Relaxed structures: NbVMo2B4

In NbVMo2B4, one B atom in 12 (site 1 of 3) was replaced by C, Al or Ga. All runs used one cell of 24 atoms, in which the atoms and the lattice relaxed.

NbVMo2B4 (Amm2), relaxed in HSE06:
{"group": "Amm2", "cell": {"a": 6.137, "b": 3.15, "c": 8.365}, "sites": [["B", "2a", 0, 0, 0.2919], ["B", "2b", 0.5, 0, 0.2961], ["B", "4c", 0.2582, 0, 0.4161], ["Mo", "4c", 0.2561, 0, 0.7076], ["Nb", "2a", 0, 0, 0.9992], ["V", "2b", 0.5, 0, 0.9975]]}

NbVMo2B4 (Amm2), relaxed in HSE12s:
{"group": "Amm2", "cell": {"a": 6.13, "b": 3.143, "c": 8.342}, "sites": [["B", "2a", 0, 0, 0.2916], ["B", "2b", 0.5, 0, 0.2962], ["B", "4c", 0.2585, 0, 0.4162], ["Mo", "4c", 0.2563, 0, 0.7074], ["Nb", "2a", 0, 0, 0.9992], ["V", "2b", 0.5, 0, 0.9977]]}

C substituting for B (site 1 of 3) in NbVMo2B4 (Amm2), 1 in 12, relaxed in r2SCAN:
{"group": "Amm2", "cell": {"a": 6.137, "b": 9.5, "c": 8.395}, "sites": [["B", "2b", 0.5, 0, 0.2963], ["B", "4c", 0.2602, 0, 0.4161], ["B", "4d", 0, 0.1656, 0.7924], ["B", "4e", 0.5, 0.1667, 0.796], ["B", "8f", 0.2576, 0.1662, 0.9152], ["C", "2a", 0, 0, 0.2946], ["Mo", "4c", 0.2558, 0, 0.7072], ["Mo", "8f", 0.2557, 0.1663, 0.2082], ["Nb", "2a", 0, 0, 0.0016], ["Nb", "4d", 0, 0.1656, 0.4969], ["V", "2b", 0.5, 0, 0.9969], ["V", "4e", 0.5, 0.1672, 0.4978]]}

C substituting for B (site 1 of 3) in NbVMo2B4 (Amm2), 1 in 12, relaxed in PBEsol:
{"group": "Amm2", "cell": {"a": 6.107, "b": 9.447, "c": 8.359}, "sites": [["B", "2b", 0.5, 0, 0.296], ["B", "4c", 0.2598, 0, 0.4163], ["B", "4d", 0, 0.1656, 0.7924], ["B", "4e", 0.5, 0.1669, 0.7954], ["B", "8f", 0.2575, 0.1663, 0.9155], ["C", "2a", 0, 0, 0.2946], ["Mo", "4c", 0.2558, 0, 0.7072], ["Mo", "8f", 0.2552, 0.1659, 0.2082], ["Nb", "2a", 0, 0, 0.0018], ["Nb", "4d", 0, 0.1655, 0.4971], ["V", "2b", 0.5, 0, 0.9968], ["V", "4e", 0.5, 0.1672, 0.4977]]}

C substituting for B (site 1 of 3) in NbVMo2B4 (Amm2), 1 in 12, relaxed in HSE06:
{"group": "Amm2", "cell": {"a": 6.126, "b": 9.441, "c": 8.332}, "sites": [["B", "2b", 0.5, 0, 0.2961], ["B", "4c", 0.2608, 0, 0.4169], ["B", "4d", 0, 0.1656, 0.7917], ["B", "4e", 0.5, 0.1667, 0.7958], ["B", "8f", 0.2579, 0.1662, 0.9161], ["C", "2a", 0, 0, 0.2934], ["Mo", "4c", 0.2561, 0, 0.7069], ["Mo", "8f", 0.2559, 0.166, 0.208], ["Nb", "2a", 0, 0, 0.0017], ["Nb", "4d", 0, 0.1653, 0.4965], ["V", "2b", 0.5, 0, 0.997], ["V", "4e", 0.5, 0.1671, 0.4982]]}

Al substituting for B (site 1 of 3) in NbVMo2B4 (Amm2), 1 in 12, relaxed in r2SCAN:
{"group": "Amm2", "cell": {"a": 6.248, "b": 9.586, "c": 8.546}, "sites": [["Al", "2a", 0, 0, 0.2805], ["B", "2b", 0.5, 0, 0.2976], ["B", "4c", 0.2716, 0, 0.4268], ["B", "4d", 0, 0.1686, 0.791], ["B", "4e", 0.5, 0.1631, 0.7997], ["B", "8f", 0.2584, 0.1662, 0.9143], ["Mo", "4c", 0.2572, 0, 0.7084], ["Mo", "8f", 0.2664, 0.1745, 0.205], ["Nb", "2a", 0, 0, 0.9869], ["Nb", "4d", 0, 0.1702, 0.5039], ["V", "2b", 0.5, 0, 0.9983], ["V", "4e", 0.5, 0.1687, 0.4982]]}

Al substituting for B (site 1 of 3) in NbVMo2B4 (Amm2), 1 in 12, relaxed in PBEsol:
{"group": "Amm2", "cell": {"a": 6.222, "b": 9.533, "c": 8.507}, "sites": [["Al", "2a", 0, 0, 0.2801], ["B", "2b", 0.5, 0, 0.2972], ["B", "4c", 0.2716, 0, 0.4271], ["B", "4d", 0, 0.1687, 0.7909], ["B", "4e", 0.5, 0.1629, 0.7995], ["B", "8f", 0.2582, 0.1662, 0.9145], ["Mo", "4c", 0.2572, 0, 0.7083], ["Mo", "8f", 0.2672, 0.1747, 0.2048], ["Nb", "2a", 0, 0, 0.9869], ["Nb", "4d", 0, 0.1702, 0.5041], ["V", "2b", 0.5, 0, 0.9985], ["V", "4e", 0.5, 0.1688, 0.4981]]}

Al substituting for B (site 1 of 3) in NbVMo2B4 (Amm2), 1 in 12, relaxed in HSE06:
{"group": "Amm2", "cell": {"a": 6.233, "b": 9.534, "c": 8.486}, "sites": [["Al", "2a", 0, 0, 0.2802], ["B", "2b", 0.5, 0, 0.2967], ["B", "4c", 0.2718, 0, 0.4274], ["B", "4d", 0, 0.1684, 0.7904], ["B", "4e", 0.5, 0.1633, 0.7993], ["B", "8f", 0.2589, 0.1662, 0.9152], ["Mo", "4c", 0.2573, 0, 0.7082], ["Mo", "8f", 0.2664, 0.1745, 0.2047], ["Nb", "2a", 0, 0, 0.9864], ["Nb", "4d", 0, 0.1703, 0.504], ["V", "2b", 0.5, 0, 0.9984], ["V", "4e", 0.5, 0.1685, 0.4984]]}

Ga substituting for B (site 1 of 3) in NbVMo2B4 (Amm2), 1 in 12, relaxed in r2SCAN:
{"group": "Amm2", "cell": {"a": 6.249, "b": 9.619, "c": 8.527}, "sites": [["B", "2b", 0.5, 0, 0.297], ["B", "4c", 0.2728, 0, 0.4269], ["B", "4d", 0, 0.1677, 0.7908], ["B", "4e", 0.5, 0.1625, 0.7997], ["B", "8f", 0.2585, 0.1657, 0.9146], ["Ga", "2a", 0, 0, 0.2801], ["Mo", "4c", 0.2573, 0, 0.7079], ["Mo", "8f", 0.2675, 0.1765, 0.2052], ["Nb", "2a", 0, 0, 0.9872], ["Nb", "4d", 0, 0.1712, 0.5038], ["V", "2b", 0.5, 0, 0.9987], ["V", "4e", 0.5, 0.169, 0.4978]]}

Ga substituting for B (site 1 of 3) in NbVMo2B4 (Amm2), 1 in 12, relaxed in PBEsol:
{"group": "Amm2", "cell": {"a": 6.221, "b": 9.562, "c": 8.49}, "sites": [["B", "2b", 0.5, 0, 0.2964], ["B", "4c", 0.2727, 0, 0.4271], ["B", "4d", 0, 0.1679, 0.7908], ["B", "4e", 0.5, 0.1623, 0.7996], ["B", "8f", 0.2583, 0.1658, 0.9149], ["Ga", "2a", 0, 0, 0.2798], ["Mo", "4c", 0.2574, 0, 0.7078], ["Mo", "8f", 0.2683, 0.1764, 0.205], ["Nb", "2a", 0, 0, 0.9874], ["Nb", "4d", 0, 0.1711, 0.504], ["V", "2b", 0.5, 0, 0.9989], ["V", "4e", 0.5, 0.169, 0.4977]]}

Ga substituting for B (site 1 of 3) in NbVMo2B4 (Amm2), 1 in 12, relaxed in HSE06:
{"group": "Amm2", "cell": {"a": 6.239, "b": 9.567, "c": 8.465}, "sites": [["B", "2b", 0.5, 0, 0.2963], ["B", "4c", 0.2733, 0, 0.4276], ["B", "4d", 0, 0.1676, 0.7901], ["B", "4e", 0.5, 0.1626, 0.7993], ["B", "8f", 0.2589, 0.1657, 0.9155], ["Ga", "2a", 0, 0, 0.2797], ["Mo", "4c", 0.2576, 0, 0.7078], ["Mo", "8f", 0.2677, 0.1766, 0.2049], ["Nb", "2a", 0, 0, 0.9866], ["Nb", "4d", 0, 0.1716, 0.504], ["V", "2b", 0.5, 0, 0.9988], ["V", "4e", 0.5, 0.169, 0.4981]]}

Ga substituting for B (site 1 of 3) in NbVMo2B4 (Amm2), 1 in 12, relaxed in HSE12s:
{"group": "Amm2", "cell": {"a": 6.233, "b": 9.541, "c": 8.446}, "sites": [["B", "2b", 0.5, 0, 0.2963], ["B", "4c", 0.2736, 0, 0.4277], ["B", "4d", 0, 0.1678, 0.79], ["B", "4e", 0.5, 0.1629, 0.7992], ["B", "8f", 0.2592, 0.1658, 0.9155], ["Ga", "2a", 0, 0, 0.2798], ["Mo", "4c", 0.2576, 0, 0.7078], ["Mo", "8f", 0.2678, 0.1762, 0.2045], ["Nb", "2a", 0, 0, 0.9865], ["Nb", "4d", 0, 0.1716, 0.5042], ["V", "2b", 0.5, 0, 0.9986], ["V", "4e", 0.5, 0.1688, 0.4985]]}
